Computed properties of Ta2SnTe3S3 (Cm)

Ta2SnTe3S3 was built from Ta2WTe6 (C2/m; itself a constructed crystal) by replacing 50% of the Te by S in an ordered pattern, then replacing W by Sn.

Method
The geometry is from r2SCAN+D3(BJ) (VASP, 450 eV cutoff) under symmetry constraints. Values from rev-vdW-DF2 (VASP) and optPBE-vdW (VASP) follow a separate relaxation.

Computing times, on virtual CPUs of a shared Intel Xeon server
Method | k-points | One run
r2SCAN+D3(BJ) (VASP) | 9×9×9 | 3.3 min on 12 CPUs
rev-vdW-DF2 (VASP) | 9×9×9 | 2.7 min on 8 CPUs
optPBE-vdW (VASP) | 9×9×9 | 3.1 min on 8 CPUs
One run is the wall time to compute the 9-atom cell from scratch, at fixed geometry with those k-points, plus any analysis of its bands, orbitals and charges, which differs between methods.

An atom moved by 0.9 Å as the cell relaxed, so its bonds may not be those that it was built with. The formation energy's elemental references include the S8 molecule. optPBE-vdW is a nonlocal van der Waals functional whose exchange was fitted to molecular dimers. The density of states is a broadened average over interpolated bands, and can be 20% or more from the value at the Fermi level itself.

Properties
Property | r2SCAN+D3(BJ) | rev-vdW-DF2 | optPBE-vdW
Formation energy (eV/atom) | −0.651 | −0.592 | −0.591
Volume per atom (Å³) | 24.99 | 24.79 | 26.39
Density of states at E_F (states/eV per atom) | 0.31 | 0.38 | 0.38

It has no band gap in r2SCAN+D3(BJ), and the states at the Fermi level are mainly Ta d. With 11×11×11 k-points in place of 9×9×9, r2SCAN+D3(BJ) gives a density of states at E_F of 0.36 states/eV per atom.

Structure
The crystal is monoclinic, Cm (No. 8), with a = 14.109 Å, b = 3.594 Å, c = 9.344 Å, β = 108.3°. Its sites are S 2a (0.0502, 0, 0.312), 2a (0.6877, 0, 0.621), 2a (0.6406, 0, 0.073); Te 2a (0.9710, 0, 0.695), 2a (0.3292, 0, 0.348), 2a (0.3314, 0, 0.947); Ta 2a (0.3057, 0, 0.633), 2a (0.6786, 0, 0.354); Sn 2a (0.0056, 0, 0.017).